Relaxed point defects in Cu3Ga3In2P2S6 (I-43m)

Each is one defect in a periodic cell, named by the atoms that it adds and removes. Nearby atoms may have rearranged, and its site needn't be the most stable one. Unless it was free, the lattice is the bulk crystal's, which may come from another functional.

One interstitial P atom (Cu12Ga12In8P9S24, charge +1), loosely relaxed in r2SCAN+rVV10:
65
Lattice="0 0 -10.878 0 10.878 0 10.878 0 0" pbc="T T T"
Cu 8.122 5.428 -10.873
Cu 5.387 8.144 -10.877
P 1.372 1.402 -9.879
P 9.522 9.581 -9.776
S 6.714 1.252 -9.655
S 9.632 4.176 -9.662
S 4.16 4.188 -9.645
S 1.258 6.745 -9.638
S 6.72 6.755 -9.615
S 4.142 9.628 -9.623
P 10.424 0.568 -9.046
In 8.412 2.47 -8.296
In 2.624 8.25 -8.264
Cu 5.427 0.004 -8.207
In 2.753 2.763 -8.185
Ga 5.467 5.42 -8.2
Cu 10.854 5.448 -8.218
In 8.123 8.163 -8.126
Ga 0.021 0.17 -6.892
P 6.85 4.029 -6.906
S 4.136 1.279 -6.77
S 1.255 4.154 -6.786
S 9.597 6.728 -6.765
P 4.086 6.783 -6.845
S 6.691 9.619 -6.74
S 1.397 9.435 -6.385
S 9.292 1.445 -6.091
Ga 5.435 2.737 -5.541
Ga 2.705 5.416 -5.52
Ga 8.145 5.421 -5.531
Ga 5.429 8.153 -5.492
Cu 2.802 0.069 -5.37
Cu 0.07 2.838 -5.361
Cu 10.764 8.033 -5.339
Cu 7.914 10.719 -5.198
P 4.103 4.108 -4.172
S 9.587 4.292 -4.151
S 1.293 6.644 -4.205
P 6.763 6.753 -4.163
S 4.22 9.585 -4.182
S 1.296 1.297 -4.114
S 6.546 1.321 -4.12
S 9.566 9.557 -4.104
In 8.044 2.836 -2.89
In 2.813 8.042 -2.886
Cu 5.344 0.009 -2.71
Ga 10.851 0.011 -2.744
In 2.7 2.712 -2.666
Ga 5.427 5.429 -2.747
Cu 10.843 5.523 -2.726
In 8.151 8.153 -2.647
P 1.379 9.506 -1.459
P 9.488 1.4 -1.443
S 1.323 4.302 -1.369
S 4.192 1.328 -1.27
S 6.714 4.201 -1.303
S 4.184 6.723 -1.316
S 6.613 9.57 -1.339
S 9.576 6.719 -1.248
Ga 8.025 0.02 -0.188
Ga 10.864 2.889 -0.223
Ga 2.8 10.806 -0.155
Ga 0.063 8.131 -0.114
Cu 5.468 2.758 -0.013
Cu 2.735 5.492 -0.018

One interstitial P atom (Cu12Ga12In8P9S24, charge +3), loosely relaxed in r2SCAN+rVV10:
65
Lattice="0 0 -10.878 0 10.878 0 10.878 0 0" pbc="T T T"
S 6.714 1.326 -9.677
P 1.339 1.347 -9.561
S 4.157 4.195 -9.613
S 9.653 4.229 -9.633
S 1.258 6.733 -9.633
S 6.666 6.692 -9.633
S 4.152 9.594 -9.63
P 9.546 9.568 -9.554
Cu 5.326 0.069 -8.273
In 8.274 2.765 -8.297
In 8.227 7.943 -8.258
In 2.734 2.839 -8.153
Ga 5.417 5.435 -8.171
Cu 0.007 5.484 -8.155
In 2.624 8.209 -8.239
Ga 0.044 10.857 -8.165
P 6.78 4.11 -6.779
P 4.069 6.778 -6.793
P 6.833 0.759 -6.739
S 4.054 1.282 -6.664
S 9.731 1.365 -6.721
S 1.265 4.192 -6.718
S 9.618 6.721 -6.682
S 6.742 9.465 -6.688
S 1.276 9.607 -6.721
Cu 0.042 8.141 -5.464
Cu 8.431 0.014 -5.373
Cu 0.029 2.788 -5.397
Ga 5.351 2.792 -5.424
Ga 2.682 5.443 -5.428
Ga 8.169 5.454 -5.437
Cu 2.649 10.853 -5.407
Ga 5.291 8.084 -5.312
S 6.64 1.237 -4.159
S 9.608 4.22 -4.151
S 1.261 6.697 -4.167
S 1.257 1.286 -4.147
P 4.068 4.133 -4.053
P 6.779 6.781 -4.081
S 4.119 9.606 -4.138
S 9.693 9.562 -4.116
In 8.128 2.813 -2.798
In 2.75 8.05 -2.761
Ga 0.029 0.019 -2.691
Cu 0.001 5.444 -2.695
Ga 5.439 5.453 -2.672
Cu 5.397 10.842 -2.698
In 2.632 2.668 -2.634
In 8.221 8.214 -2.632
S 4.177 1.291 -1.279
P 9.532 1.362 -1.347
S 1.278 4.187 -1.26
S 6.722 4.155 -1.282
S 4.175 6.719 -1.259
S 9.61 6.728 -1.261
P 1.371 9.549 -1.338
S 6.709 9.613 -1.278
Ga 2.747 0.021 -0.023
Ga 0.006 2.759 -0.024
Cu 5.391 2.763 -0.036
Cu 8.135 5.437 -0.024
Cu 2.71 5.453 -0.016
Ga 0.011 8.167 -0.028
Cu 5.441 8.163 -0.037
Ga 8.147 10.868 -0.043

One interstitial P atom (Cu12Ga12In8P9S24, charge -1), loosely relaxed in r2SCAN+rVV10:
65
Lattice="0 0 -10.878 0 10.878 0 10.878 0 0" pbc="T T T"
Ga 2.703 0.025 -10.853
Ga 10.864 2.754 -10.853
Cu 8.091 5.426 -10.852
Ga 0.033 8.101 -10.873
S 6.896 0.903 -9.687
S 9.571 4.171 -9.597
S 1.27 6.691 -9.592
S 6.676 6.732 -9.553
S 4.137 9.612 -9.619
P 1.346 1.393 -9.503
S 5.213 3.046 -9.472
P 9.633 9.47 -9.514
P 3.809 4.621 -9.363
In 7.959 2.702 -8.381
In 2.616 8.256 -8.21
Cu 5.387 10.847 -8.15
Ga 10.85 0.062 -8.139
Cu 10.827 5.43 -8.134
In 8.077 8.118 -8.099
In 2.708 2.909 -8.014
Ga 5.335 5.618 -8.012
S 9.52 1.362 -6.815
S 4.128 1.299 -6.704
P 6.755 4.188 -6.748
S 9.585 6.75 -6.69
S 6.707 9.634 -6.696
S 1.252 9.673 -6.706
S 1.147 4.213 -6.57
P 4.036 6.955 -6.618
Cu 8.188 0.039 -5.51
Ga 5.403 2.742 -5.474
Cu 10.87 8.193 -5.458
Cu 2.71 0.033 -5.431
Cu 10.738 2.692 -5.425
Ga 2.641 5.484 -5.408
Ga 8.164 5.461 -5.424
Ga 5.443 8.281 -5.358
S 1.221 1.286 -4.203
S 6.723 1.314 -4.234
S 9.602 9.649 -4.182
P 4.057 4.114 -4.101
S 9.584 4.21 -4.139
S 1.241 6.77 -4.122
P 6.778 6.815 -4.095
S 4.187 9.713 -4.128
In 8.104 2.763 -2.812
In 2.806 8.161 -2.815
Ga 0.027 10.875 -2.751
In 2.602 2.667 -2.688
Ga 5.426 5.448 -2.747
Cu 10.836 5.473 -2.713
In 8.279 8.195 -2.69
Cu 5.608 10.869 -2.74
S 4.06 1.132 -1.441
P 9.587 1.345 -1.369
S 6.726 4.177 -1.352
S 1.23 4.173 -1.298
S 4.185 6.764 -1.332
P 1.339 9.532 -1.328
S 6.776 9.549 -1.302
S 9.582 6.705 -1.23
Cu 5.757 2.255 -0.581
Cu 2.682 5.504 -0.167
Ga 8.343 10.708 -0.096
Cu 5.44 8.164 -0.004

One interstitial P atom (Cu12Ga12In8P9S24, charge -3), loosely relaxed in r2SCAN+rVV10:
65
Lattice="0 0 -10.878 0 10.878 0 10.878 0 0" pbc="T T T"
Ga 10.771 2.61 -10.862
Cu 8.096 5.309 -10.76
Cu 5.362 8.096 -10.828
P 9.678 9.738 -10.734
S 6.431 1.354 -9.638
S 4.18 4.252 -9.56
S 6.754 6.759 -9.559
S 4.094 9.578 -9.581
P 1.263 1.25 -9.462
S 9.536 3.997 -9.508
S 1.311 6.571 -9.485
P 9.135 10.228 -8.753
In 8.259 2.259 -8.207
In 2.766 2.784 -8.169
In 2.662 8.17 -8.173
Cu 10.79 5.309 -8.128
Ga 5.532 5.428 -8.118
Cu 5.335 10.865 -8.132
In 8.062 8.18 -7.969
Ga 0.1 0.06 -7.692
P 6.901 4.043 -6.828
S 4.168 1.368 -6.691
S 1.354 4.204 -6.692
S 9.607 6.708 -6.718
P 4.195 6.802 -6.737
S 6.611 9.675 -6.596
S 1.425 9.534 -6.529
S 9.705 1.457 -6.351
Ga 5.469 2.81 -5.457
Cu 2.785 0.098 -5.41
Cu 8.088 0.073 -5.37
Ga 2.785 5.462 -5.429
Ga 8.12 5.522 -5.419
Cu 0.004 8.075 -5.395
Cu 0.16 2.903 -5.281
Ga 5.514 8.17 -5.306
S 9.656 9.653 -4.298
S 9.616 4.313 -4.203
S 4.166 9.621 -4.201
S 1.347 1.327 -4.131
S 6.666 1.389 -4.128
P 4.147 4.151 -4.053
S 1.342 6.679 -4.146
P 6.96 6.943 -3.938
Ga 10.842 0.005 -2.772
Cu 5.29 0.153 -2.807
In 8.154 2.931 -2.816
In 2.822 8.162 -2.78
Cu 0.153 5.332 -2.748
Ga 5.529 5.546 -2.724
In 2.691 2.704 -2.624
In 8.557 8.449 -2.239
P 9.417 1.346 -1.421
P 1.259 9.446 -1.38
S 6.327 9.557 -1.424
S 6.654 4.183 -1.268
S 4.136 6.674 -1.279
S 4.061 1.257 -1.216
S 1.265 4.07 -1.18
S 9.66 6.297 -1.216
Ga 7.68 0.034 -0.215
Cu 5.291 2.807 -0.062
Cu 2.703 5.396 -0.011
Ga 10.871 7.8 -0.022
Ga 2.607 10.782 -0.008

One interstitial P atom (Cu12Ga12In8P9S24, charge +2, atomic moments summing to 0.6 μB), loosely relaxed in r2SCAN+rVV10:
65
Lattice="0 0 -10.878 0 10.878 0 10.878 0 0" pbc="T T T"
Ga 10.858 8.212 -10.875
S 6.733 1.524 -9.84
S 4.107 4.217 -9.592
S 9.653 4.245 -9.623
S 6.634 6.699 -9.616
S 1.259 6.787 -9.612
S 4.182 9.677 -9.592
P 1.319 1.36 -9.547
P 9.48 9.572 -9.498
Cu 5.253 0.429 -8.428
In 8.246 2.778 -8.277
Ga 5.403 5.427 -8.153
Cu 0.063 5.451 -8.171
In 8.291 7.789 -8.221
In 2.635 8.28 -8.223
Ga 0.002 0.014 -8.139
In 2.731 2.818 -8.108
P 7.192 10.782 -7.466
P 6.782 4.116 -6.771
P 4.033 6.776 -6.794
S 4.11 1.307 -6.686
S 9.691 1.41 -6.7
S 1.263 4.168 -6.687
S 1.247 9.635 -6.7
S 9.71 6.633 -6.631
S 7.057 9.06 -6.303
Cu 8.277 0.072 -5.454
Ga 5.427 2.728 -5.44
Ga 2.679 5.429 -5.415
Ga 8.176 5.434 -5.407
Cu 0.005 8.178 -5.415
Cu 2.688 10.872 -5.438
Cu 0.007 2.798 -5.348
Ga 5.236 8.015 -5.259
S 1.268 1.28 -4.155
S 6.686 1.267 -4.184
P 4.092 4.106 -4.081
S 9.58 4.199 -4.093
S 1.261 6.705 -4.15
S 4.124 9.62 -4.139
S 9.649 9.641 -4.119
P 6.76 6.741 -4.035
In 8.06 2.775 -2.77
In 2.748 8.074 -2.75
Ga 0.029 0.034 -2.694
Cu 5.412 0.006 -2.724
In 2.617 2.694 -2.655
Ga 5.417 5.426 -2.657
Cu 10.859 5.461 -2.674
In 8.197 8.252 -2.644
S 4.138 1.298 -1.3
P 9.545 1.37 -1.343
S 1.273 4.205 -1.251
S 6.72 4.199 -1.263
S 9.595 6.772 -1.252
P 1.355 9.557 -1.325
S 6.69 9.644 -1.267
S 4.174 6.74 -1.248
Cu 5.3 2.85 -0.115
Ga 2.729 0.04 -0.015
Ga 8.133 0.028 -0.041
Ga 10.872 2.774 -0.014
Cu 2.683 5.497 -0.007
Cu 8.151 5.481 -0.001
Cu 5.421 8.206 -0.005

One interstitial P atom (Cu12Ga12In8P9S24, charge -2, atomic moments summing to 0.6 μB), loosely relaxed in r2SCAN+rVV10:
65
Lattice="0 0 -10.878 0 10.878 0 10.878 0 0" pbc="T T T"
Ga 10.808 2.643 -10.87
Ga 7.774 0.281 -10.777
Cu 8.108 5.304 -10.799
Cu 5.353 8.139 -10.811
S 6.672 6.669 -9.604
P 1.265 1.236 -9.52
S 6.429 1.54 -9.458
S 9.59 4.071 -9.531
S 4.107 4.225 -9.543
S 4.112 9.616 -9.54
S 1.379 6.534 -9.443
P 8.992 9.975 -9.149
Cu 5.367 0.005 -8.088
In 2.737 2.728 -8.136
In 8.156 2.675 -8.079
Cu 10.815 5.343 -8.087
Ga 5.399 5.459 -8.119
In 2.614 8.249 -8.138
Ga 10.735 0.099 -7.975
In 8.018 8.025 -8.033
S 4.138 1.328 -6.657
S 1.316 4.153 -6.69
P 6.76 4.213 -6.666
S 9.609 6.707 -6.683
P 4.147 6.844 -6.7
S 1.183 9.625 -6.666
S 6.688 9.634 -6.658
S 9.547 1.384 -6.503
Ga 2.747 5.433 -5.452
Cu 2.685 10.873 -5.469
Cu 0.046 2.789 -5.394
Ga 5.414 2.762 -5.399
Cu 10.826 8.145 -5.37
Ga 8.144 5.585 -5.297
Ga 5.547 8.19 -5.319
Cu 8.102 10.872 -5.341
S 1.311 1.329 -4.184
S 9.582 4.199 -4.201
S 1.304 6.68 -4.19
S 4.22 9.683 -4.23
S 6.678 1.344 -4.124
S 9.599 9.622 -4.102
P 4.127 4.165 -4.042
P 6.944 6.998 -3.852
In 2.914 8.101 -2.923
Cu 0.12 5.294 -2.811
Ga 0.067 0.017 -2.741
Cu 5.391 0.057 -2.72
In 8.139 2.841 -2.748
Ga 5.52 5.539 -2.7
In 2.683 2.665 -2.645
In 8.578 8.504 -2.051
P 1.462 9.422 -1.497
P 9.454 1.285 -1.323
S 6.653 4.168 -1.265
S 9.632 6.326 -1.298
S 4.154 6.714 -1.274
S 4.116 1.271 -1.223
S 1.264 4.08 -1.218
S 6.533 9.7 -1.159
Ga 0.288 7.613 -0.196
Cu 2.718 5.408 -0.065
Cu 5.264 2.838 -0.049
P 10.162 9.583 -0.007
Ga 2.67 10.783 -0.038

One interstitial Ga atom (Cu12Ga13In8P8S24, charge +3), loosely relaxed in r2SCAN+rVV10:
65
Lattice="0 0 -10.878 0 10.878 0 10.878 0 0" pbc="T T T"
Cu 8.164 5.417 -10.874
S 6.71 1.262 -9.661
P 1.454 1.424 -9.68
S 4.164 4.17 -9.66
S 6.61 6.679 -9.715
S 9.609 4.171 -9.583
S 1.278 6.711 -9.638
S 4.197 9.639 -9.584
P 9.568 9.552 -9.549
Ga 0.193 0.068 -8.361
In 8.17 2.647 -8.285
In 8.059 7.956 -8.3
In 2.684 8.194 -8.287
Cu 5.487 0.037 -8.164
Cu 0.013 5.45 -8.201
Ga 5.411 5.408 -8.217
In 2.817 2.808 -8.118
S 9.785 1.301 -6.821
P 6.778 4.096 -6.817
S 1.264 4.169 -6.753
S 9.559 6.693 -6.777
P 4.101 6.777 -6.816
S 1.327 9.69 -6.77
S 4.179 1.275 -6.729
S 6.764 9.601 -6.716
Ga 9.233 9.972 -6.341
Cu 10.795 8.25 -5.645
Ga 5.349 2.789 -5.489
Ga 8.17 5.399 -5.457
Ga 2.651 5.471 -5.482
Cu 2.751 0.013 -5.448
Cu 0.052 2.728 -5.429
Ga 5.414 8.112 -5.418
Cu 7.532 10.484 -4.685
S 1.187 6.812 -4.305
S 1.281 1.251 -4.163
S 9.631 4.182 -4.199
S 4.196 9.602 -4.2
S 6.588 1.479 -4.084
P 4.021 4.148 -4.119
P 6.776 6.731 -4.115
S 9.542 9.611 -3.946
In 2.739 8.108 -2.854
In 8.122 2.87 -2.757
Cu 0.014 5.488 -2.802
Cu 5.487 10.821 -2.769
In 2.667 2.656 -2.657
Ga 5.395 5.421 -2.716
Ga 0.062 0.101 -2.634
In 8.12 8.047 -2.504
S 4.225 1.266 -1.337
P 9.535 1.404 -1.322
S 1.274 4.218 -1.338
S 6.698 4.209 -1.276
S 4.122 6.738 -1.339
P 1.376 9.551 -1.34
S 6.709 9.607 -1.258
S 9.657 6.661 -1.241
Ga 2.832 0.007 -0.063
Cu 5.432 2.717 -0.054
Cu 2.717 5.439 -0.053
Cu 5.342 8.182 -0.066
Ga 8.158 0.005 -0.03
Ga 0.014 2.822 -0.039
Ga 0.028 8.141 -0.029

One interstitial Ga atom (Cu12Ga13In8P8S24, charge +1), loosely relaxed in r2SCAN+rVV10:
65
Lattice="0 0 -10.878 0 10.878 0 10.878 0 0" pbc="T T T"
P 1.422 1.419 -9.652
S 1.253 6.727 -9.659
S 6.709 1.267 -9.638
S 4.174 4.186 -9.639
S 9.604 4.185 -9.62
S 6.674 6.708 -9.639
S 4.167 9.631 -9.625
P 9.546 9.559 -9.638
Ga 0.108 0.081 -8.335
In 8.212 2.653 -8.274
In 2.671 8.194 -8.298
Cu 5.379 0.049 -8.195
Cu 0 5.434 -8.206
Ga 5.435 5.42 -8.196
In 8.057 8.085 -8.178
In 2.799 2.826 -8.113
S 9.78 1.396 -6.826
P 6.785 4.087 -6.812
S 9.593 6.649 -6.751
P 4.076 6.761 -6.82
S 1.358 9.675 -6.79
S 4.149 1.31 -6.717
S 1.281 4.199 -6.748
S 6.54 9.607 -6.712
Ga 9.411 9.746 -6.48
Cu 0.116 8.086 -5.551
Ga 5.397 2.753 -5.475
Ga 2.693 5.44 -5.472
Ga 8.172 5.413 -5.465
Cu 2.732 0.018 -5.435
Cu 0.056 2.778 -5.424
Ga 5.35 8.135 -5.435
Cu 7.7 10.579 -4.969
S 1.265 1.274 -4.169
S 9.611 4.185 -4.187
S 1.276 6.709 -4.194
S 4.143 9.6 -4.17
S 6.599 1.388 -4.081
P 4.069 4.121 -4.114
P 6.756 6.761 -4.131
S 9.563 9.606 -3.958
In 8.099 2.855 -2.783
Cu 10.876 5.43 -2.753
In 2.769 8.091 -2.799
Ga 0.025 0.087 -2.668
In 2.658 2.661 -2.671
Ga 5.416 5.434 -2.719
Cu 5.396 10.835 -2.728
In 8.124 8.113 -2.554
P 1.369 9.564 -1.361
S 4.195 1.299 -1.3
P 9.526 1.417 -1.341
S 1.29 4.201 -1.308
S 6.703 4.208 -1.276
S 4.164 6.724 -1.299
S 9.627 6.679 -1.274
S 6.68 9.616 -1.267
Ga 2.788 0.016 -0.056
Ga 8.138 0.024 -0.059
Ga 0.004 8.162 -0.069
Cu 5.441 2.731 -0.026
Ga 0.004 2.81 -0.036
Cu 2.72 5.445 -0.031
Cu 8.152 5.439 -0.007
Cu 5.392 8.162 -0.02

One interstitial Ga atom (Cu12Ga13In8P8S24, charge +2, atomic moments summing to 0.8 μB), loosely relaxed in r2SCAN+rVV10:
65
Lattice="0 0 -10.878 0 10.878 0 10.878 0 0" pbc="T T T"
P 1.459 1.431 -9.682
S 6.646 6.695 -9.676
S 6.709 1.26 -9.642
S 4.175 4.179 -9.649
S 9.608 4.181 -9.603
S 1.272 6.709 -9.644
S 4.183 9.636 -9.61
P 9.559 9.551 -9.571
Ga 0.184 0.079 -8.369
In 8.194 2.65 -8.286
In 2.679 8.196 -8.297
Cu 5.422 0.048 -8.177
Cu 0.009 5.441 -8.199
Ga 5.428 5.415 -8.205
In 8.055 8.009 -8.22
In 2.813 2.823 -8.112
S 9.817 1.368 -6.842
P 6.786 4.088 -6.815
S 9.574 6.673 -6.758
P 4.088 6.771 -6.822
S 1.347 9.688 -6.787
S 4.159 1.293 -6.717
S 1.275 4.186 -6.744
S 6.631 9.586 -6.72
Ga 9.307 9.936 -6.446
Cu 10.848 8.222 -5.605
Ga 5.374 2.769 -5.482
Ga 8.169 5.406 -5.457
Ga 2.675 5.463 -5.476
Cu 2.741 0.01 -5.435
Cu 0.064 2.758 -5.412
Ga 5.378 8.114 -5.42
Cu 7.588 10.493 -4.831
S 1.223 6.777 -4.269
S 1.269 1.254 -4.158
S 9.617 4.183 -4.187
S 4.167 9.592 -4.18
S 6.598 1.426 -4.088
P 4.041 4.13 -4.116
P 6.766 6.742 -4.114
S 9.547 9.614 -3.956
In 8.106 2.858 -2.767
Cu 0.012 5.469 -2.79
In 2.746 8.09 -2.825
In 2.661 2.652 -2.661
Ga 5.403 5.419 -2.714
Cu 5.45 10.816 -2.748
Ga 0.031 0.092 -2.643
In 8.129 8.079 -2.526
S 4.222 1.278 -1.328
P 9.524 1.411 -1.321
S 1.279 4.211 -1.33
S 6.701 4.206 -1.271
S 4.142 6.727 -1.32
S 9.649 6.67 -1.256
P 1.367 9.552 -1.348
S 6.7 9.606 -1.257
Ga 2.818 0.009 -0.076
Ga 8.147 0.007 -0.032
Cu 5.438 2.721 -0.039
Ga 0.011 2.819 -0.04
Cu 2.72 5.436 -0.047
Cu 8.159 5.426 -0.005
Ga 0.02 8.142 -0.035
Cu 5.364 8.165 -0.044

One interstitial In atom (Cu12Ga12In9P8S24, charge +3), relaxed in r2SCAN+rVV10:
65
Lattice="0 0 -10.878 0 10.878 0 10.878 0 0" pbc="T T T"
Cu 5.285 8.065 -10.877
Ga 8.176 10.854 -10.854
S 6.704 1.259 -9.698
S 4.175 4.159 -9.69
S 9.648 4.205 -9.681
S 1.29 6.702 -9.68
S 6.679 6.67 -9.718
S 4.15 9.613 -9.674
P 1.374 1.342 -9.638
P 9.58 9.505 -9.59
In 8.173 2.735 -8.416
Cu 5.372 0.046 -8.283
Ga 5.416 5.422 -8.263
In 8.148 7.953 -8.273
In 2.638 8.215 -8.298
Ga 0.097 10.835 -8.267
In 2.794 2.794 -8.182
Cu 0.013 5.456 -8.227
S 9.745 1.421 -6.896
P 6.79 4.102 -6.873
P 4.084 6.769 -6.874
S 6.604 9.477 -6.941
S 4.163 1.269 -6.781
S 1.297 4.184 -6.802
S 9.616 6.707 -6.769
S 1.292 9.628 -6.76
In 8.173 10.868 -5.653
Ga 5.345 2.788 -5.596
Cu 0.067 8.109 -5.596
Cu 0.079 2.774 -5.487
Ga 2.694 5.447 -5.52
Ga 8.193 5.416 -5.533
Ga 5.379 8.109 -5.478
Cu 2.742 10.865 -5.503
S 1.284 1.264 -4.251
S 9.665 4.209 -4.256
S 1.283 6.723 -4.251
S 6.689 1.388 -4.183
P 4.067 4.098 -4.165
P 6.764 6.724 -4.194
S 4.21 9.613 -4.242
S 9.644 9.525 -4.11
In 2.803 8.086 -2.886
In 8.195 2.956 -2.785
Cu 0.065 5.425 -2.798
Ga 5.41 5.41 -2.774
Cu 5.456 10.809 -2.757
Ga 0.111 0.054 -2.743
In 2.669 2.628 -2.722
In 8.163 7.989 -2.609
Cu 8.025 10.851 -2.628
S 4.205 1.26 -1.356
P 9.551 1.35 -1.39
S 4.151 6.691 -1.371
P 1.384 9.517 -1.416
S 1.312 4.16 -1.347
S 6.696 4.181 -1.322
S 9.687 6.655 -1.304
S 6.714 9.529 -1.256
Ga 2.767 0.001 -0.099
Cu 5.423 2.712 -0.086
Cu 2.726 5.428 -0.081
Cu 8.166 5.419 -0.084
Ga 0.05 8.13 -0.074
Ga 0.053 2.789 -0.046

One interstitial In atom (Cu12Ga12In9P8S24, charge +1), loosely relaxed in r2SCAN+rVV10:
65
Lattice="0 0 -10.878 0 10.878 0 10.878 0 0" pbc="T T T"
Cu 5.542 8.195 -10.872
S 6.932 1.445 -9.89
S 9.729 4.257 -9.658
S 1.301 6.705 -9.679
S 4.205 4.182 -9.625
S 6.723 6.688 -9.619
P 9.563 9.53 -9.555
P 1.35 1.358 -9.549
S 4.161 9.663 -9.55
In 8.358 2.774 -8.315
Ga 0.005 0.004 -8.161
In 2.655 2.981 -8.173
Ga 5.468 5.43 -8.172
Cu 0.063 5.503 -8.178
In 8.212 7.958 -8.163
In 2.648 8.136 -8.246
Cu 3.813 0.087 -7.824
In 6.32 0.627 -7.367
P 6.862 4.129 -6.808
P 4.11 6.749 -6.785
S 1.24 9.543 -6.76
S 9.661 1.318 -6.742
S 1.218 4.246 -6.666
S 9.689 6.688 -6.678
S 7.063 9.221 -6.411
S 3.67 1.673 -6.307
Cu 8.288 0.073 -5.366
Cu 0.01 2.726 -5.411
Ga 5.515 2.809 -5.402
Ga 2.723 5.424 -5.417
Ga 8.222 5.456 -5.422
Ga 5.44 8.036 -5.37
Cu 0.019 8.131 -5.395
Cu 2.631 10.682 -5.409
S 1.261 1.232 -4.163
S 4.221 9.58 -4.194
S 6.72 1.297 -4.146
S 9.627 4.172 -4.144
S 1.317 6.708 -4.145
S 9.686 9.614 -4.123
P 4.149 4.159 -4.033
P 6.803 6.714 -4.029
In 8.112 2.804 -2.762
In 2.821 8.093 -2.783
In 2.674 2.636 -2.717
Cu 0.023 5.428 -2.715
In 8.248 8.23 -2.681
Ga 0.058 10.876 -2.706
Cu 5.439 10.87 -2.739
Ga 5.472 5.457 -2.607
P 9.61 1.359 -1.387
S 4.177 1.27 -1.298
S 1.334 4.16 -1.303
S 9.639 6.732 -1.292
P 1.398 9.54 -1.335
S 6.745 9.627 -1.296
S 6.748 4.181 -1.236
S 4.217 6.783 -1.222
Cu 5.389 2.747 -0.089
Cu 2.764 5.433 -0.063
Ga 8.252 10.857 -0.105
Ga 2.751 0.035 -0.026
Ga 0.035 2.759 -0.048
Cu 8.207 5.454 -0.028
Ga 0.027 8.154 -0.038

One interstitial In atom (Cu12Ga12In9P8S24, charge +2, atomic moments summing to 0.7 μB), loosely relaxed in r2SCAN+rVV10:
65
Lattice="0 0 -10.878 0 10.878 0 10.878 0 0" pbc="T T T"
Ga 8.159 10.854 -10.87
S 6.71 1.273 -9.698
S 4.169 4.176 -9.688
S 9.627 4.153 -9.683
S 1.282 6.696 -9.694
S 6.684 6.704 -9.706
S 4.197 9.636 -9.671
P 1.342 1.339 -9.631
P 9.563 9.503 -9.597
In 8.193 2.679 -8.341
Cu 0.013 5.419 -8.259
Ga 5.423 5.447 -8.267
In 2.682 8.203 -8.349
Ga 0.043 10.846 -8.253
Cu 5.414 0.061 -8.244
In 2.771 2.801 -8.198
In 8.117 8.014 -8.224
P 6.785 4.125 -6.887
P 4.096 6.784 -6.865
S 6.664 9.554 -6.864
S 4.151 1.301 -6.794
S 9.67 1.317 -6.821
S 1.276 4.166 -6.794
S 9.613 6.677 -6.819
S 1.345 9.634 -6.832
Cu 0.207 8.011 -5.736
Ga 5.297 2.865 -5.611
Cu 0.041 2.73 -5.5
Ga 2.693 5.442 -5.539
Ga 8.19 5.426 -5.531
Ga 5.416 8.137 -5.496
Cu 2.747 10.874 -5.512
In 8.21 10.787 -5.294
S 9.642 4.189 -4.259
S 1.298 6.676 -4.253
S 1.276 1.243 -4.245
S 6.486 1.539 -4.156
P 4.046 4.153 -4.164
P 6.793 6.759 -4.182
S 10.003 9.258 -4.157
S 4.204 9.612 -4.244
In 2.791 8.086 -2.894
In 8.114 2.938 -2.824
Cu 0.012 5.429 -2.793
Ga 5.432 5.437 -2.774
Ga 0.11 10.848 -2.758
In 2.656 2.639 -2.746
In 8.264 8.098 -2.695
Cu 5.417 10.855 -2.748
Cu 7.983 10.874 -2.655
P 9.527 1.322 -1.452
S 1.282 4.155 -1.359
S 4.148 6.7 -1.371
P 1.42 9.514 -1.375
S 4.172 1.293 -1.329
S 6.699 4.21 -1.306
S 9.644 6.66 -1.297
S 6.699 9.54 -1.282
Ga 2.772 0.012 -0.064
Cu 5.427 2.733 -0.085
Ga 0.024 2.754 -0.082
Cu 2.716 5.42 -0.105
Ga 0.034 8.123 -0.088
Cu 8.166 5.428 -0.043
Cu 5.313 8.087 -0.028

S in place of one Cu atom (Cu11Ga12In8P8S25, charge +1), loosely relaxed in r2SCAN+rVV10:
64
Lattice="0 0 -10.878 0 10.878 0 10.878 0 0" pbc="T T T"
Cu 5.614 8.303 -10.808
S 3.299 5.871 -10.533
P 1.321 1.327 -9.584
S 6.676 1.256 -9.609
S 4.371 4.148 -9.618
S 9.565 4.121 -9.614
S 6.763 6.722 -9.574
S 4.153 9.599 -9.602
S 1.005 6.79 -9.466
P 9.496 9.575 -9.527
In 2.614 8.211 -8.25
In 8.202 2.621 -8.22
Cu 5.419 10.837 -8.153
In 2.723 2.766 -8.129
Cu 10.733 5.375 -8.108
Ga 5.531 5.502 -8.093
In 8.116 8.12 -8.054
Ga 0.008 10.874 -8.139
S 4.154 1.294 -6.755
P 4.068 6.784 -6.793
S 9.608 1.263 -6.721
P 6.799 4.085 -6.75
S 1.264 4.158 -6.728
S 9.594 6.723 -6.659
S 1.283 9.619 -6.711
S 6.695 9.608 -6.695
Ga 5.404 2.701 -5.453
Cu 10.866 2.699 -5.459
Ga 2.702 5.409 -5.457
Ga 5.41 8.177 -5.455
Cu 2.736 10.872 -5.456
Cu 8.16 10.866 -5.459
Ga 8.172 5.44 -5.417
Cu 0.031 8.15 -5.436
S 1.249 1.234 -4.183
S 6.679 1.264 -4.215
S 9.598 4.153 -4.193
S 1.266 6.654 -4.17
S 4.15 9.581 -4.154
S 9.605 9.59 -4.184
P 4.049 4.057 -4.085
P 6.751 6.784 -4.102
Cu 5.392 0.028 -2.77
In 8.113 2.725 -2.845
Ga 5.489 5.326 -2.768
In 2.743 8.054 -2.804
Ga 10.874 10.839 -2.751
Cu 10.816 5.4 -2.735
In 8.206 8.237 -2.671
In 2.546 2.65 -2.643
P 9.523 1.309 -1.366
S 4.125 1.272 -1.304
S 1.163 4.121 -1.304
S 6.76 4.131 -1.306
S 9.566 6.716 -1.291
S 4.461 6.833 -1.267
P 1.339 9.497 -1.335
S 6.723 9.683 -1.324
Cu 5.46 2.652 -0.078
Ga 8.127 0.023 -0.01
Ga 10.831 2.719 -0.047
Cu 8.15 5.418 -0.014
Ga 10.778 8.175 -0.024
Ga 2.741 10.857 -0.02
